Relaxed structures: P3221 SiO2(10-10) on R-3m NaScO2(0001)

2 cells of SiO2(10-10) on 6 of NaScO2(0001), with [0001] along [1-100]; the film is strained by +1.5% and −2.9% in the plane and +0.1% along its normal. The learned potential PET-MAD placed the film on the substrate, for up to three pairs of terminations. DFT then relaxed up to 6 Å on each side of the interface, with the rest of the substrate held and the rest of the film rigid, and the same atoms of each slab alone.

The interface (24 Na, 108 O, 24 Sc and 30 Si atoms), relaxed in r2SCAN+rVV10:
186
Lattice="-4.7325 -2.7323 0 4.7325 -8.1969 0 0 0 56" pbc="T T F"
Na -0.054 -7.321 7.128
Na -1.631 -4.588 7.128
Na -3.209 -1.856 7.128
O 1.537 -8.221 8.43
O -0.04 -5.489 8.43
O -1.618 -2.756 8.43
O -1.546 -8.179 8.527
O -3.123 -5.447 8.527
O -4.701 -2.714 8.527
Sc 1.6 -6.362 9.492
Sc 0.023 -3.63 9.492
Sc -1.555 -0.897 9.492
Sc -0.015 -9.115 9.616
Sc -1.593 -6.383 9.616
Sc -3.17 -3.65 9.616
O 0.02 -7.276 10.678
O 3.135 -7.298 10.653
O 1.558 -4.566 10.653
O -1.558 -4.544 10.678
O -3.135 -1.811 10.678
O -0.02 -1.834 10.653
Na 1.586 -8.194 12.203
Na 0.009 -5.462 12.203
Na 3.147 -5.47 12.222
Na -1.569 -2.729 12.203
Na 1.569 -2.738 12.222
Na -0.008 -0.005 12.222
O 0 -9.108 13.79
O -1.577 -6.375 13.79
O 1.577 -6.375 13.79
O -3.155 -3.643 13.79
O 0 -3.643 13.79
O -1.577 -0.911 13.79
Sc 0 -7.286 14.9
Sc 3.155 -7.286 14.9
Sc -1.577 -4.554 14.9
Sc 1.577 -4.554 14.9
Sc -3.155 -1.821 14.9
Sc 0 -1.821 14.9
O 1.578 -8.197 16.01
O 0 -5.465 16.01
O 3.155 -5.465 16.01
O -1.577 -2.732 16.01
O 1.577 -2.732 16.01
O 0 0 16.01
Na 0 -9.108 17.577
Na -1.577 -6.375 17.577
Na 1.577 -6.375 17.577
Na -3.155 -3.643 17.577
Na 0 -3.643 17.577
Na -1.577 -0.911 17.577
O 0 -7.286 19.144
O 3.155 -7.286 19.144
O -1.577 -4.554 19.144
O 1.577 -4.554 19.144
O -3.155 -1.821 19.144
O 0 -1.821 19.144
Sc 1.578 -8.197 20.254
Sc 0 -5.465 20.254
Sc 3.155 -5.465 20.254
Sc -1.577 -2.732 20.254
Sc 1.577 -2.732 20.254
Sc 0 0 20.254
O 0 -9.108 21.364
O -1.577 -6.375 21.364
O 1.577 -6.375 21.364
O -3.155 -3.643 21.364
O 0 -3.643 21.364
O -1.577 -0.911 21.364
Na -0.007 -7.28 22.946
Na 3.16 -7.273 22.949
Na -1.566 -4.553 22.946
Na 1.606 -4.539 22.934
Na -3.151 -1.826 22.933
Na 0.034 -1.813 22.921
O -1.566 -2.694 24.449
O -0.004 -10.86 24.539
O 0.03 -5.478 24.468
O -3.1 -5.443 24.486
O 1.627 -8.162 24.557
O 3.188 -5.522 24.575
Sc -1.514 -0.971 25.538
Sc 0.074 -9.067 25.616
Sc 1.511 -6.288 25.586
Sc 0.038 -3.625 25.566
Sc -1.598 -6.366 25.714
Sc -3.139 -3.662 25.672
O 0.035 -7.252 26.64
O 1.548 -4.549 26.623
O -3.06 -1.788 26.644
O 0.01 -1.83 26.573
O -1.508 -4.5 26.673
O 3.441 -7.307 27.331
Na -1.496 -2.525 28.008
Na 1.076 -8.507 28.147
Na 0.123 -5.471 28.255
Si 3.144 -7.059 28.93
O 1.661 -6.676 29.228
O -0.446 -8.771 29.6
O -2.467 -4.708 29.759
O -0.362 -2.952 29.797
O 3.4 -8.454 29.915
Si 1.113 -2.835 30.536
Si -1.667 -3.573 30.637
O 1.403 -4.412 30.745
O -2.631 -2.322 30.838
Si -0.18 -8.082 31.029
O -0.433 -6.478 30.989
Si 2.657 -9.017 31.248
O 1.303 -8.255 31.658
Si 0.303 -5.221 31.665
O -0.945 -4.191 31.939
O 3.502 -6.066 32.049
O 1.072 -2.099 31.981
O -1.174 -1.046 32.593
O 1.052 -5.473 33.041
Si 0.247 -1.508 33.248
Si 2.641 -5.615 33.325
O -1.46 -6.957 33.84
O -3.769 -2.92 33.848
O 2.62 -6.751 34.437
O 0.254 -2.653 34.437
O 0.949 -8.726 35.008
O -1.417 -4.627 35.008
Si -1.194 -6.205 35.236
Si -3.56 -2.106 35.236
Si 1.582 -7.334 35.532
Si -0.784 -3.235 35.532
O 0.328 -6.35 35.759
O -2.038 -2.252 35.759
O -2.222 -6.814 36.327
O -4.588 -2.716 36.327
O 2.38 -7.491 36.923
O 0.014 -3.392 36.923
Si 3.879 -7.689 37.495
Si 1.513 -3.591 37.495
O -0.272 -9.025 38.068
O -2.639 -4.927 38.068
O 1.437 -4.702 38.66
O -0.929 -0.604 38.66
O -0.234 -6.677 39.232
O -2.6 -2.578 39.232
Si -0.011 -8.254 39.459
Si -2.377 -4.156 39.459
Si 0.399 -5.285 39.755
Si -1.967 -1.186 39.755
O 1.511 -8.4 39.982
O -0.855 -4.301 39.982
O -1.039 -8.864 40.55
O -3.405 -4.765 40.55
O 1.197 -5.442 41.146
O -1.169 -1.343 41.146
Si 2.696 -5.64 41.718
Si 0.33 -1.542 41.718
O -1.455 -6.976 42.291
O -3.822 -2.877 42.291
O 2.62 -6.751 42.884
O 0.254 -2.653 42.884
O 0.949 -8.726 43.455
O -1.417 -4.627 43.455
Si -1.194 -6.205 43.683
Si -3.56 -2.106 43.683
Si 1.587 -7.328 43.979
Si -0.779 -3.229 43.979
O 0.323 -6.356 44.224
O -2.043 -2.257 44.224
O -2.229 -6.854 44.756
O -4.595 -2.756 44.756
O 2.419 -7.423 45.355
O 0.053 -3.324 45.355
Si 3.894 -7.704 45.939
Si 1.528 -3.606 45.939
O -0.064 -9.221 46.631
O -2.431 -5.123 46.631
O 1.3 -4.768 47.064
O -1.066 -0.67 47.064
O 0.704 -7.174 47.875
O -1.662 -3.075 47.875
Si 0.415 -5.66 47.996
Si -1.951 -1.561 47.996
Si 0.017 -8.661 48.2
Si -2.35 -4.563 48.2
O 1.479 -9.339 48.754
O -0.887 -5.241 48.754
O 3.455 -6.04 49.01
O 1.089 -1.941 49.01

The strained slab of P3221 SiO2(10-10) alone (60 O and 30 Si atoms), relaxed in r2SCAN+rVV10:
90
Lattice="-4.7325 -2.7323 0 4.7325 -8.1969 0 0 0 34.56" pbc="T T F"
O 3.595 -7.809 6.667
Si 3.952 -7.421 8.076
O -2.508 -4.528 8.513
O -0.318 -2.761 8.524
O -0.053 -8.8 8.569
Si -1.584 -3.445 9.299
Si 1.12 -2.683 9.301
O 3.651 -8.269 9.408
O 1.507 -4.254 9.527
O -0.071 -6.45 9.708
O -2.527 -2.245 9.808
Si -0.012 -8.033 9.992
Si 0.429 -5.101 10.43
Si 2.71 -9.049 10.465
O -0.901 -4.186 10.591
O 1.377 -8.228 10.797
O 1.01 -2.001 10.788
O -1.212 -8.646 10.885
O -1.195 -1.094 11.824
O 1.124 -5.352 11.859
Si 2.694 -5.54 12.214
Si 0.351 -1.466 12.163
O -1.356 -6.908 12.732
O -3.641 -2.871 12.727
O 2.75 -6.705 13.321
O 0.384 -2.607 13.321
O 1.079 -8.68 13.893
O -1.287 -4.581 13.893
Si -1.064 -6.159 14.12
Si -3.43 -2.06 14.12
Si 1.712 -7.288 14.416
Si -0.654 -3.189 14.416
O 0.458 -6.304 14.643
O -1.908 -2.206 14.643
O -2.092 -6.768 15.211
O -4.458 -2.67 15.211
O 2.51 -7.445 15.807
O 0.144 -3.346 15.807
Si 4.009 -7.643 16.379
Si 1.643 -3.545 16.379
O -0.142 -8.979 16.953
O -2.509 -4.881 16.953
O 1.567 -4.656 17.545
O -0.799 -0.558 17.545
O -0.104 -6.63 18.116
O -2.47 -2.532 18.116
Si 0.119 -8.208 18.344
Si -2.247 -4.109 18.344
Si 0.529 -5.239 18.64
Si -1.837 -1.14 18.64
O 1.641 -8.354 18.867
O -0.725 -4.255 18.867
O -0.909 -8.818 19.435
O -3.275 -4.719 19.435
O 1.327 -5.396 20.031
O -1.039 -1.297 20.031
Si 2.826 -5.594 20.603
Si 0.46 -1.496 20.603
O -1.325 -6.93 21.176
O -3.692 -2.831 21.176
O 2.75 -6.705 21.768
O 0.384 -2.607 21.768
O 1.079 -8.68 22.34
O -1.287 -4.581 22.34
Si -1.064 -6.159 22.567
Si -3.43 -2.06 22.567
Si 1.717 -7.282 22.864
Si -0.649 -3.183 22.864
O 0.453 -6.309 23.109
O -1.913 -2.211 23.109
O -2.099 -6.808 23.64
O -4.465 -2.71 23.64
O 2.549 -7.377 24.239
O 0.183 -3.278 24.239
Si 4.024 -7.658 24.824
Si 1.658 -3.56 24.824
O 0.066 -9.175 25.516
O -2.301 -5.077 25.516
O 1.43 -4.722 25.949
O -0.936 -0.624 25.949
O 0.834 -7.128 26.76
O -1.532 -3.029 26.76
Si 0.545 -5.613 26.88
Si -1.821 -1.515 26.88
Si 0.147 -8.615 27.084
Si -2.22 -4.517 27.084
O 1.609 -9.293 27.638
O -0.757 -5.195 27.638
O -1.147 -8.726 27.894
O -3.514 -4.628 27.894

The interface (24 Na, 108 O, 24 Sc and 30 Si atoms), relaxed in r2SCAN+rVV10:
186
Lattice="-4.7325 -2.7323 0 4.7325 -8.1969 0 0 0 57.6" pbc="T T F"
Na -0.054 -7.321 6.853
Na -1.631 -4.588 6.853
Na -3.209 -1.856 6.853
O 1.537 -8.221 8.155
O -0.04 -5.489 8.155
O -1.618 -2.756 8.155
O -1.546 -8.179 8.252
O -3.123 -5.447 8.252
O -4.701 -2.714 8.252
Sc 1.6 -6.362 9.216
Sc 0.023 -3.63 9.216
Sc -1.555 -0.897 9.216
Sc -0.015 -9.115 9.34
Sc -1.593 -6.383 9.34
Sc -3.17 -3.65 9.34
O 0.02 -7.276 10.402
O 3.135 -7.298 10.377
O 1.558 -4.566 10.377
O -1.558 -4.544 10.402
O -3.135 -1.811 10.402
O -0.02 -1.834 10.377
Na 1.586 -8.194 11.928
Na 0.009 -5.462 11.928
Na 3.147 -5.47 11.946
Na -1.569 -2.729 11.928
Na 1.569 -2.738 11.946
Na -0.008 -0.005 11.946
O 0 -9.108 13.515
O -1.577 -6.375 13.515
O 1.577 -6.375 13.515
O -3.155 -3.643 13.515
O 0 -3.643 13.515
O -1.577 -0.911 13.515
Sc 0 -7.286 14.625
Sc 3.155 -7.286 14.625
Sc -1.577 -4.554 14.625
Sc 1.577 -4.554 14.625
Sc -3.155 -1.821 14.625
Sc 0 -1.821 14.625
O 1.578 -8.197 15.734
O 0 -5.465 15.734
O 3.155 -5.465 15.734
O -1.577 -2.732 15.734
O 1.577 -2.732 15.734
O 0 0 15.734
Na 0 -9.108 17.301
Na -1.577 -6.375 17.301
Na 1.577 -6.375 17.301
Na -3.155 -3.643 17.301
Na 0 -3.643 17.301
Na -1.577 -0.911 17.301
O 0 -7.286 18.868
O 3.155 -7.286 18.868
O -1.577 -4.554 18.868
O 1.577 -4.554 18.868
O -3.155 -1.821 18.868
O 0 -1.821 18.868
Sc 1.578 -8.197 19.978
Sc 0 -5.465 19.978
Sc 3.155 -5.465 19.978
Sc -1.577 -2.732 19.978
Sc 1.577 -2.732 19.978
Sc 0 0 19.978
O 0 -9.108 21.088
O -1.577 -6.375 21.088
O 1.577 -6.375 21.088
O -3.155 -3.643 21.088
O 0 -3.643 21.088
O -1.577 -0.911 21.088
Na 0.057 -7.33 22.681
Na 3.22 -7.31 22.674
Na -1.559 -4.592 22.662
Na 1.635 -4.592 22.688
Na -3.117 -1.853 22.69
Na 0.036 -1.834 22.655
O 1.663 -8.237 24.223
O -4.634 -2.798 24.249
O -1.502 -2.829 24.21
O -1.506 -8.211 24.295
O -3.042 -5.588 24.323
O 0.133 -5.501 24.298
Sc 1.72 -6.517 25.342
Sc -0.008 -3.637 25.28
Sc -1.4 -6.418 25.363
Sc -3.132 -3.729 25.427
Sc -1.495 -0.958 25.353
Sc 0.081 -9.192 25.451
O 3.227 -7.387 26.394
O 0.171 -7.318 26.391
O -1.428 -4.604 26.445
O -3.056 -1.877 26.399
O 0.038 -1.933 26.369
O 2.058 -4.695 26.988
Na -1.598 -2.826 27.808
Na -0.433 -5.89 28.03
Na 1.684 -8.161 28.08
Si 2.307 -5.043 28.551
O -0.836 -8.191 28.977
O -3.364 -3.752 29.087
O 1.306 -6.032 29.237
O -1.516 -1.246 29.212
O -2.447 -6.267 29.405
Si -0.147 -0.785 29.715
Si -2.742 -4.883 30.07
O -0.095 -10.33 30.501
Si -0.434 -8.742 30.452
O -1.387 -4.307 30.808
O 1.019 -8.136 30.919
O 0.359 -2.134 30.889
O 2.914 -5.86 31.353
Si 1.704 -6.93 31.79
Si -0.754 -3.134 31.772
O 0.287 -6.344 32.392
O -2.108 -2.486 32.367
O 0.266 -3.429 32.99
O 2.561 -7.527 33.074
O 0.453 -9.693 33.49
O -1.918 -5.587 33.484
Si -0.618 -6.536 33.721
Si -2.998 -2.436 33.734
Si 3.673 -6.796 34.041
Si 1.307 -2.697 34.041
O -1.284 -7.95 34.268
O -3.65 -3.852 34.268
O 0.393 -5.974 34.836
O -1.974 -1.875 34.836
O 3.41 -7.565 35.432
O 1.044 -3.466 35.432
Si 2.832 -8.963 36.004
Si 0.466 -4.864 36.004
O 1.332 -8.768 36.578
O -1.034 -4.669 36.578
O 1.466 -5.354 37.17
O -0.9 -1.256 37.17
O -0.721 -7.627 37.741
O -3.087 -3.528 37.741
Si 0.534 -8.608 37.969
Si -1.832 -4.51 37.969
Si 2.49 -4.746 38.265
Si 0.124 -0.648 38.265
O -0.101 -10 38.492
O -2.467 -5.901 38.492
O 1.576 -8.023 39.06
O -0.79 -3.925 39.06
O 2.227 -5.516 39.656
O -0.139 -1.417 39.656
Si 1.649 -6.914 40.228
Si -0.717 -2.815 40.228
O 0.149 -6.718 40.801
O -2.217 -2.62 40.801
O 2.65 -7.403 41.393
O 0.283 -3.305 41.393
O 0.462 -9.676 41.965
O -1.904 -5.577 41.965
Si -0.649 -6.559 42.192
Si -3.015 -2.461 42.192
Si 3.673 -6.796 42.488
Si 1.307 -2.697 42.488
O -1.284 -7.95 42.715
O -3.65 -3.852 42.715
O 0.393 -5.974 43.283
O -1.974 -1.875 43.283
O 3.42 -7.567 43.88
O 1.054 -3.469 43.88
Si 2.85 -8.967 44.451
Si 0.484 -4.869 44.451
O 1.368 -8.764 45.061
O -0.998 -4.666 45.061
O 1.489 -5.367 45.611
O -0.877 -1.268 45.611
O -0.694 -7.609 46.175
O -3.06 -3.511 46.175
Si 0.542 -8.609 46.431
Si -1.824 -4.511 46.431
Si 2.516 -4.749 46.697
Si 0.149 -0.651 46.697
O -0.091 -10.007 46.933
O -2.457 -5.908 46.933
O 1.523 -7.98 47.566
O -0.843 -3.881 47.566
O 2.288 -5.546 48.084
O -0.078 -1.448 48.084
Si 1.43 -6.781 48.649
Si -0.937 -2.683 48.649
O 0.613 -6.774 49.913
O -1.753 -2.676 49.913

The strained slab of P3221 SiO2(10-10) alone (60 O and 30 Si atoms), relaxed in r2SCAN+rVV10:
90
Lattice="-4.7325 -2.7323 0 4.7325 -8.1969 0 0 0 35.84" pbc="T T F"
O 0.285 -2.449 7.388
O 1.036 -5.267 7.843
O -0.872 -8.883 7.915
O -1.947 -4.22 7.936
Si -3.577 -4.296 8.297
Si -0.601 -5.015 8.386
O -3.842 -2.588 8.387
O -1.303 -6.529 8.517
Si 2.567 -5.155 8.473
Si 0.506 -9.308 8.595
O 1.503 -8.353 9.405
O -0.284 -4.448 9.848
O 2.459 -5.857 9.943
O 0.711 -1.902 9.907
Si 1.911 -7.219 10.606
Si -0.19 -3.051 10.623
O 0.47 -6.986 11.233
O -1.697 -2.656 11.17
O 3.043 -7.589 11.721
O 0.645 -3.53 11.916
O 0.858 -9.882 12.322
O -1.503 -5.732 12.374
Si -2.571 -2.645 12.546
Si -0.274 -6.721 12.623
Si -0.658 -9.704 12.887
Si -3.025 -5.606 12.887
O -0.883 -8.127 13.114
O -3.249 -4.028 13.114
O 0.794 -6.15 13.682
O -1.573 -2.052 13.682
O 3.811 -7.741 14.278
O 1.445 -3.643 14.278
Si 0.867 -5.041 14.85
Si -1.499 -0.942 14.85
O 1.733 -8.944 15.424
O -0.633 -4.845 15.424
O 1.868 -5.53 16.016
O -0.499 -1.432 16.016
O -0.32 -7.803 16.587
O -2.686 -3.704 16.587
Si 0.935 -8.784 16.815
Si -1.431 -4.686 16.815
Si -1.841 -7.655 17.111
Si -4.208 -3.556 17.111
O 0.3 -10.176 17.338
O -2.066 -6.077 17.338
O 1.977 -8.199 17.906
O -0.389 -4.101 17.906
O 2.628 -5.692 18.502
O 0.262 -1.593 18.502
Si 2.05 -7.09 19.074
Si -0.316 -2.991 19.074
O 0.55 -6.894 19.647
O -1.816 -2.796 19.647
O 3.051 -7.579 20.239
O 0.685 -3.481 20.239
O 0.864 -9.852 20.811
O -1.503 -5.754 20.811
Si -0.248 -6.735 21.038
Si -2.614 -2.637 21.038
Si -0.658 -9.704 21.334
Si -3.025 -5.606 21.334
O -0.883 -8.127 21.561
O -3.249 -4.028 21.561
O 0.794 -6.15 22.129
O -1.573 -2.052 22.129
O 3.821 -7.744 22.726
O 1.455 -3.645 22.726
Si 0.885 -5.045 23.297
Si -1.481 -0.946 23.297
O 1.769 -8.941 23.907
O -0.597 -4.842 23.907
O 1.89 -5.543 24.457
O -0.476 -1.445 24.457
O -0.293 -7.785 25.021
O -2.659 -3.687 25.021
Si 0.943 -8.785 25.277
Si -1.423 -4.687 25.277
Si -1.816 -7.658 25.542
Si -4.182 -3.559 25.542
O 0.31 -10.183 25.779
O -2.056 -6.085 25.779
O 1.924 -8.156 26.412
O -0.442 -4.058 26.412
O 2.689 -5.723 26.93
O 0.323 -1.624 26.93
Si 1.831 -6.957 27.494
Si -0.536 -2.859 27.494
O 1.014 -6.951 28.759
O -1.352 -2.852 28.759
